Relaxed structures: amorphous Fe44Co36Nb20

A learned potential made each cell by melting and quenching, and DFT then relaxed it at 0 K.

A cell of the glass, with its volume free (36 Co, 44 Fe and 20 Nb atoms), relaxed in r2SCAN:
100
Lattice="10.847 0 0 0 10.847 0 0 0 10.847" pbc="T T T"
Co 1.356 3.23 0.007
Nb 0.884 5.811 0.54
Fe 10.344 8.199 0.468
Nb 5.643 2.559 0.736
Nb 8.776 6.047 0.734
Co 6.383 7.181 0.809
Fe 4.716 0.066 0.929
Fe 9.01 10.611 0.906
Co 1.773 8.257 1.087
Fe 0.794 1.428 1.539
Co 6.759 9.869 1.477
Co 2.46 10.398 1.576
Co 7.915 1.736 1.741
Co 7.089 4.531 1.787
Nb 10.038 3.702 1.878
Fe 2.324 4.182 1.864
Co 4.719 5.355 1.853
Nb 4.497 8.398 1.913
Fe 8.441 8.289 2.129
Nb 3.381 1.96 2.356
Co 2.629 6.491 2.481
Nb 10.782 9.782 2.606
Fe 0.088 7.291 2.839
Fe 5.366 3.521 3.298
Co 9.083 5.777 3.318
Co 8.384 10.52 3.331
Fe 9.873 1.553 3.36
Fe 0.747 5.1 3.405
Nb 6.726 6.481 3.364
Nb 6.157 0.91 3.452
Fe 2.311 8.736 3.474
Fe 4.024 10.392 3.544
Co 1.276 2.857 3.63
Co 1.592 0.438 3.654
Co 6.288 9.049 3.732
Nb 7.745 3.526 3.972
Fe 4.324 7.084 4.184
Nb 3.316 4.439 4.341
Fe 3.671 1.806 4.848
Co 1.987 6.626 4.768
Nb 8.807 8.218 4.758
Fe 10.024 3.815 4.952
Co 5.748 4.983 5.225
Fe 10.571 6.295 5.229
Fe 10.153 10.421 5.155
Fe 0.76 8.573 5.28
Fe 0.538 1.703 5.38
Fe 7.282 10.279 5.487
Fe 5.92 2.446 5.692
Fe 8.044 5.847 5.72
Fe 5.011 10.473 5.714
Fe 3.291 8.365 5.949
Nb 2.333 10.717 5.918
Nb 8.759 1.446 5.972
Co 1.29 4.43 5.993
Nb 5.996 7.829 6.187
Co 3.861 6.071 6.409
Fe 7.786 3.699 6.688
Co 4.019 3.756 6.768
Fe 2.012 2.427 7.07
Co 10.398 7.863 7.093
Fe 4.307 1.385 7.175
Fe 1.612 6.616 7.199
Co 8.692 9.634 7.161
Co 10.477 2.741 7.292
Nb 10.01 5.128 7.421
Fe 0.123 0.18 7.458
Co 6.101 5.421 7.486
Fe 6.775 0.929 7.612
Fe 8.148 7.337 7.79
Fe 1.683 9.078 7.85
Co 4.222 9.805 7.845
Co 6.551 9.524 8.165
Co 3.72 7.639 8.283
Fe 2.456 0.45 8.568
Fe 8.586 2.611 8.681
Nb 5.955 3.109 8.723
Co 3.997 5.198 8.657
Fe 1.59 4.7 8.845
Fe 9.026 0.267 8.989
Fe 3.304 2.751 9.008
Fe 7.943 5.205 8.976
Co 5.993 7.161 9.046
Co 10.138 8.976 9.033
Co 0.617 1.92 9.151
Co 10.084 6.601 9.394
Fe 4.847 0.671 9.455
Co 1.38 7.608 9.59
Fe 10.147 4.14 9.915
Nb 7.935 8.61 10.179
Co 5.391 9.135 10.249
Fe 3.105 9.468 10.162
Co 7.065 0.526 10.347
Nb 0.624 10.457 10.409
Fe 6.022 5.156 10.461
Nb 3.753 6.76 10.674
Co 2.828 1.289 10.77
Fe 9.709 1.851 10.833
Co 7.909 3.462 10.758
Fe 3.713 4.121 10.823

A cell of the glass, with its volume free (36 Co, 44 Fe and 20 Nb atoms), relaxed in r2SCAN:
100
Lattice="10.8458 0 0 0 10.8458 0 0 0 10.8458" pbc="T T T"
Co 4.793 0.762 0.098
Co 5.281 3.09 0.306
Fe 5.948 5.445 0.252
Co 0.557 7.204 0.58
Co 4.515 7.251 0.628
Fe 9.384 2.861 0.736
Co 8.918 5.276 0.775
Fe 2.852 2.385 0.915
Fe 0.556 4.782 0.897
Co 8.01 9.388 0.947
Nb 7.099 1.204 1.137
Co 9.722 0.349 1.182
Co 2.763 8.877 1.242
Co 7.402 7.027 1.349
Nb 5.722 9.282 1.411
Co 2.583 6.315 1.488
Co 1.347 0.024 1.621
Co 0.49 2.288 1.74
Fe 4.05 4.401 2.005
Fe 3.67 0.077 2.055
Nb 10.011 8.736 2.137
Nb 7.058 3.97 2.333
Fe 4.828 2.118 2.485
Fe 9.858 4.212 2.74
Fe 8.999 1.919 2.913
Co 0.377 6.316 2.931
Nb 5.488 6.417 2.877
Fe 1.656 4.263 3.038
Fe 8.145 10.508 3.129
Fe 1.586 8.341 3.225
Co 2.215 1.901 3.265
Co 4.151 8.593 3.299
Fe 0.028 0.13 3.541
Co 7.062 8.438 3.46
Nb 8.676 6.338 3.632
Co 5.504 10.623 3.712
Co 3.171 6.034 3.793
Fe 6.767 1.764 3.966
Fe 0.025 2.579 4.182
Co 2.563 10.395 4.161
Fe 4.947 3.803 4.347
Co 9.409 8.992 4.562
Fe 3.926 1.505 4.7
Fe 8.369 3.5 4.804
Fe 6.681 5.743 4.899
Fe 10.543 4.865 4.96
Fe 1.436 6.441 5.26
Fe 5.473 7.924 5.293
Co 3.021 8.102 5.29
Co 7.17 10.042 5.402
Nb 9.104 0.832 5.454
Nb 2.071 3.65 5.572
Fe 1.151 1.098 5.684
Fe 4.522 10.056 5.719
Fe 7.858 7.722 5.811
Nb 0.797 9.32 5.796
Fe 10.169 7.138 6.017
Co 6.38 3.973 6.24
Nb 4.26 5.759 6.214
Nb 5.99 1.366 6.314
Fe 10.321 3.008 6.517
Fe 4.088 2.967 6.85
Nb 8.664 5.204 6.91
Co 3.05 0.763 6.985
Co 9.238 9.429 7.007
Co 0.532 5.045 7.445
Co 6.466 6.462 7.373
Co 2.231 6.735 7.472
Co 8.002 2.683 7.574
Nb 3.228 9.011 7.621
Nb 6.331 9.061 7.662
Fe 7.719 0.306 7.782
Co 10.003 1.094 7.848
Fe 1.418 2.235 7.977
Fe 0.812 10.435 8.126
Fe 2.865 4.489 8.192
Fe 8.557 7.568 8.215
Co 4.86 0.206 8.329
Nb 0.255 7.892 8.531
Nb 5.672 4.198 8.577
Nb 4.514 6.749 8.977
Nb 9.891 3.445 9.091
Fe 6.239 1.826 9.232
Fe 3.708 2.38 9.267
Fe 7.771 5.696 9.448
Co 10.224 5.801 9.527
Nb 9.146 9.933 9.575
Fe 1.738 5.868 9.787
Nb 2.548 0.15 9.932
Co 8.514 1.434 9.856
Fe 2.415 8.167 9.915
Fe 4.578 9.291 9.95
Fe 1.405 3.37 10.047
Co 6.776 7.922 10.013
Co 6.669 10.396 9.957
Fe 0.199 1.178 10.221
Fe 7.457 3.556 10.414
Co 3.583 4.645 10.55
Fe 9.201 7.563 10.672
Fe 0.538 9.475 10.725

A cell of the glass, with its volume free (36 Co, 44 Fe and 20 Nb atoms), relaxed in r2SCAN:
100
Lattice="10.8566 0 0 0 10.8566 0 0 0 10.8566" pbc="T T T"
Co 6.447 1.225 0.131
Fe 1.892 5.418 0.321
Fe 6.037 5.84 0.339
Fe 1.212 9.597 0.414
Co 2.409 0.689 0.609
Nb 1.196 3.051 0.583
Co 9.446 3.448 0.632
Nb 6.836 3.589 0.715
Co 9.886 9.939 1.138
Fe 4.622 0.379 1.206
Fe 4.084 4.179 1.303
Fe 10.51 5.496 1.357
Co 3.889 6.428 1.649
Fe 8.495 1.449 1.672
Nb 6.459 7.751 1.792
Nb 3.455 8.883 1.827
Co 7.434 10.17 1.848
Co 1.272 7.193 1.86
Co 8.188 5.451 2.056
Co 3.034 2.286 2.246
Nb 0.314 0.943 2.276
Nb 9.422 7.838 2.446
Fe 5.538 2.319 2.473
Co 1.724 4.756 2.647
Fe 10.4 3.493 2.816
Fe 5.773 5.18 2.884
Co 0.912 9.217 2.878
Co 5.219 10.093 3.126
Fe 2.73 0.155 3.27
Fe 9.373 10.254 3.426
Nb 8.001 3.556 3.635
Co 3.764 4.143 3.684
Nb 10.286 5.831 4.037
Fe 7.421 6.521 4.007
Nb 2.601 6.852 3.981
Fe 5.052 7.748 3.962
Fe 7.279 9.034 4.11
Nb 7.02 0.823 4.21
Co 4.263 1.503 4.301
Co 9.655 1.653 4.329
Nb 1.521 2.636 4.326
Co 0.701 0.02 4.655
Fe 5.85 3.307 4.852
Fe 2.712 9.305 4.944
Fe 0.253 8.354 4.95
Co 1.646 5.054 5.296
Co 5.077 5.635 5.33
Fe 10.157 3.725 5.418
Co 4.965 9.881 5.418
Fe 8.886 7.76 5.647
Fe 3.551 3.311 5.849
Nb 9.402 10.375 5.94
Fe 2.568 0.878 6.088
Nb 7.744 5.221 6.113
Fe 6.572 7.735 6.097
Co 4.177 7.688 6.192
Fe 7.088 10.169 6.405
Fe 0.037 1.605 6.552
Nb 7.969 2.281 6.584
Co 1.86 7.671 6.616
Nb 5.233 1.248 6.723
Co 10.718 5.874 6.656
Co 0.932 10.072 6.911
Fe 1.272 3.547 7.125
Fe 3.167 5.427 7.08
Fe 5.484 4.045 7.162
Co 3.228 9.862 7.408
Co 9.508 3.963 7.601
Fe 10.498 8.108 7.559
Co 5.59 6.395 7.783
Fe 3.57 2.681 8.121
Co 8.773 6.646 8.096
Nb 5.466 9.141 8.122
Co 9.429 0.609 8.236
Co 3.513 7.518 8.423
Fe 8.195 9.093 8.367
Fe 7.007 0.448 8.591
Co 1.495 6.309 8.69
Co 1.542 8.821 8.845
Nb 1.772 0.86 8.946
Nb 7.345 4.67 8.907
Fe 10.708 2.544 8.978
Fe 5.926 2.589 9.052
Fe 4.574 0.547 9.316
Fe 2.039 3.936 9.31
Co 6.93 7.374 9.495
Fe 10.38 9.77 9.469
Nb 4.31 5.021 9.645
Nb 10.486 4.996 9.587
Fe 8.363 2.311 9.687
Co 3.445 9.6 10.09
Co 8.366 10.852 10.425
Fe 10.783 7.492 10.546
Co 4.831 7.688 10.455
Fe 3.932 2.39 10.625
Fe 2.49 7.496 10.603
Fe 6.151 9.675 10.623
Co 10.5 1.053 10.691
Fe 8.527 6.171 10.804
Fe 8.448 8.548 10.798

A cell of the glass, with its volume free (36 Co, 44 Fe and 20 Nb atoms), relaxed in r2SCAN:
100
Lattice="10.8361 0 0 0 10.8361 0 0 0 10.8361" pbc="T T T"
Co 7.573 5.622 0.216
Co 0.385 6.169 0.203
Nb 3.864 0.442 0.314
Fe 6.346 1.093 0.437
Co 8.686 1.52 0.433
Fe 6.8 7.811 0.611
Co 7.923 9.995 0.63
Fe 0.017 1.883 0.822
Fe 4.737 3.093 0.837
Fe 9.314 7.864 0.948
Co 2.597 7.117 0.982
Fe 2.383 2.433 1.223
Co 0.667 4.081 1.33
Co 0.708 8.544 1.367
Co 5.64 9.82 1.445
Fe 1.413 10.833 1.432
Nb 7.328 3.239 1.719
Co 5.841 5.283 1.766
Fe 9.491 5.294 1.842
Fe 3.165 9.256 1.84
Fe 4.897 7.489 2.037
Nb 3.343 5.046 2.15
Co 9.898 10.522 2.154
Co 7.737 0.667 2.45
Fe 0.796 6.445 2.618
Co 7.701 6.646 2.624
Co 9.59 2.824 2.701
Nb 5.388 1.213 2.842
Co 3.004 0.594 3.033
Nb 7.132 9.011 3.291
Fe 3.179 2.89 3.5
Fe 2.923 7.407 3.476
Fe 0.667 4.156 3.609
Nb 9.784 8.267 3.633
Nb 0.701 1.383 3.66
Co 5.487 3.69 3.672
Fe 1.471 9.506 3.672
Fe 7.756 4.635 3.764
Nb 5.417 6.29 4.242
Nb 4.382 9.6 4.183
Fe 9.103 0.399 4.312
Co 7.435 2.279 4.294
Fe 9.796 5.724 4.454
Co 2.566 5.23 4.551
Co 6.631 0.035 4.977
Co 4.351 1.579 5.041
Fe 1.057 7.381 4.959
Fe 7.819 6.897 5.098
Nb 9.564 3.193 5.386
Fe 10.806 9.967 5.529
Fe 2.364 0.428 5.69
Nb 1.874 3.009 5.734
Co 8.355 9.278 5.693
Fe 4.46 4.112 5.753
Fe 3.464 6.785 5.941
Fe 5.929 8.362 5.912
Co 2.667 8.993 5.912
Fe 7.063 4.622 6.064
Fe 0.693 5.298 6.116
Co 10.818 1.226 6.454
Nb 6.322 2.048 6.533
Co 8.517 0.841 6.555
Co 4.684 10.55 6.661
Nb 10.125 7.568 6.824
Fe 9.187 5.243 7.248
Fe 5.406 6.118 7.18
Co 3.862 2.12 7.261
Co 1.646 7.314 7.421
Fe 7.69 7.424 7.369
Co 6.804 9.935 7.468
Co 0.028 3.496 7.634
Co 9.489 9.899 7.767
Fe 8.3 3.078 7.894
Nb 2.842 4.798 7.92
Nb 1.145 9.942 7.914
Co 1.755 1.855 7.995
Co 5.35 3.887 8.099
Nb 4.019 8.257 8.075
Fe 3.441 0.065 8.55
Fe 7.192 5.262 8.664
Fe 0.405 5.625 8.711
Fe 10.316 1.491 8.844
Fe 5.36 1.47 9.048
Nb 7.868 0.786 9.085
Fe 6.302 7.532 9.162
Fe 8.274 8.857 9.446
Fe 9.068 6.597 9.503
Co 0.136 8.031 9.469
Co 3.466 2.768 9.619
Co 2.347 6.967 9.572
Fe 5.883 9.882 9.726
Fe 1.069 3.331 9.83
Fe 1.625 0.93 10.049
Fe 6.654 3.296 10.028
Nb 9.37 3.886 10.139
Nb 4.841 5.67 10.233
Co 2.134 9.339 10.29
Nb 10.324 10.241 10.471
Fe 4.299 8.369 10.641
Co 2.513 4.853 10.672
